Relaxed surfaces of VCl2 (P-3m1)

Miller indices refer to the conventional cell with roughly a = 3.6 Å, c = 5.8 Å. A slab's termination, or an adsorbate's site, needn't be the most stable one. Unless it was free, the lattice is the bulk crystal's, which may come from another functional.

A (0001) slab (16 Cl and 8 V atoms), relaxed in r2SCAN+rVV10:
24
Lattice="6.1813 0 0 0 7.0332 0 0 0 23.169" pbc="T T F"
Cl 2.101 0.042 7.271
Cl 5.191 1.716 7.271
Cl 2.101 3.559 7.271
Cl 5.191 5.233 7.271
V 3.145 1.811 8.67
V 0.055 3.464 8.67
V 3.145 5.328 8.67
V 0.055 6.98 8.67
Cl 4.19 0.041 10.064
Cl 1.099 1.718 10.064
Cl 4.19 3.557 10.064
Cl 1.099 5.234 10.064
Cl 2.154 0.041 13.105
Cl 5.245 1.718 13.105
Cl 2.154 3.557 13.105
Cl 5.245 5.234 13.105
V 3.199 1.811 14.499
V 0.109 3.464 14.499
V 3.199 5.328 14.499
V 0.109 6.98 14.499
Cl 4.244 0.042 15.898
Cl 1.153 1.716 15.898
Cl 4.244 3.559 15.898
Cl 1.153 5.233 15.898
